Relaxed crystal structures

NbNOF6 (R3), relaxed in r2SCAN+rVV10:
{"group": "R3", "cell": {"a": 7.126, "c": 8.141}, "sites": [["Nb", "3a", 0, 0, 0], ["N", "3a", 0, 0, 0.4574], ["O", "3a", 0, 0, 0.588], ["F", "9b", 0.1783, 0.2449, 0.1335], ["F", "9b", 0.8225, 0.761, 0.8608]]}

Cs2Nb(O2)F5 (Fmm2), relaxed in r2SCAN+rVV10:
{"group": "Fmm2", "cell": {"a": 9.996, "b": 9.463, "c": 8.551}, "sites": [["Nb", "4a", 0, 0, 0.015], ["Cs", "8b", 0.25, 0.25, 0.2514], ["O", "8d", 0.072, 0, 0.2279], ["F", "8d", 0.1966, 0, 0.9756], ["F", "8c", 0, 0.2052, 1.0023], ["F", "4a", 0, 0, 0.7844]]}

NbNOF6 (P-1), relaxed in r2SCAN+rVV10:
{"group": "P-1", "cell": {"a": 6.708, "b": 7.081, "c": 6.725, "alpha": 62.12, "beta": 63.75, "gamma": 61.28}, "sites": [["Nb", "1a", 0, 0, 0], ["Nb", "1h", 0.5, 0.5, 0.5], ["N", "2i", 0.2192, 0.2932, 0.167], ["O", "2i", 0.3304, 0.2094, 0.2805], ["F", "2i", 0.7908, 0.048, 0.2869], ["F", "2i", 0.2494, 0.989, 0.077], ["F", "2i", 0.9269, 0.3211, 0.8527], ["F", "2i", 0.4667, 0.4714, 0.8097], ["F", "2i", 0.833, 0.336, 0.4505], ["F", "2i", 0.5624, 0.7724, 0.378]]}

(O2)NbF6 (Immm), relaxed in r2SCAN+rVV10:
{"group": "Immm", "cell": {"a": 7.392, "b": 6.456, "c": 11.434}, "sites": [["Nb", "4j", 0.5, 0, 0.2536], ["O", "8m", 0.1393, 0, 0.0499], ["F", "8m", 0.2464, 0, 0.2676], ["F", "8l", 0, 0.2907, 0.1199], ["F", "8l", 0, 0.2979, 0.3626]]}

NbNOF6 (P-1), relaxed in r2SCANh:
{"group": "P-1", "cell": {"a": 6.879, "b": 7.196, "c": 6.9, "alpha": 61.14, "beta": 63.1, "gamma": 60.69}, "sites": [["Nb", "1a", 0, 0, 0], ["Nb", "1h", 0.5, 0.5, 0.5], ["N", "2i", 0.2139, 0.2973, 0.1727], ["O", "2i", 0.3233, 0.2096, 0.2825], ["F", "2i", 0.7846, 0.0493, 0.2767], ["F", "2i", 0.2315, 1.0039, 0.0774], ["F", "2i", 0.9192, 0.3187, 0.8477], ["F", "2i", 0.464, 0.4592, 0.8076], ["F", "2i", 0.8261, 0.3387, 0.4501], ["F", "2i", 0.5566, 0.7699, 0.3887]]}

NbNOF6 (I213), relaxed in r2SCAN+rVV10:
{"group": "I2_13", "cell": {"a": 9.912}, "sites": [["Nb", "8a", 0.001, 0.001, 0.001], ["N", "8a", 0.2164, 0.2164, 0.2164], ["O", "8a", 0.2785, 0.2785, 0.2785], ["F", "24c", 0.0601, 0.3855, 0.1451], ["F", "24c", 0.0607, 0.1058, 0.6456]]}

NbNOF6 (P42cm), relaxed in r2SCAN+rVV10:
{"group": "P4_2cm", "cell": {"a": 5.227, "c": 9.541}, "sites": [["Nb", "2a", 0, 0, 0], ["N", "2b", 0.5, 0.5, 0.1793], ["O", "2b", 0.5, 0.5, 0.2914], ["F", "4d", 0.2576, 0.2576, 0.0041], ["F", "4d", 0.1873, 0.1873, 0.6392], ["F", "4d", 0.1808, 0.1808, 0.3597]]}
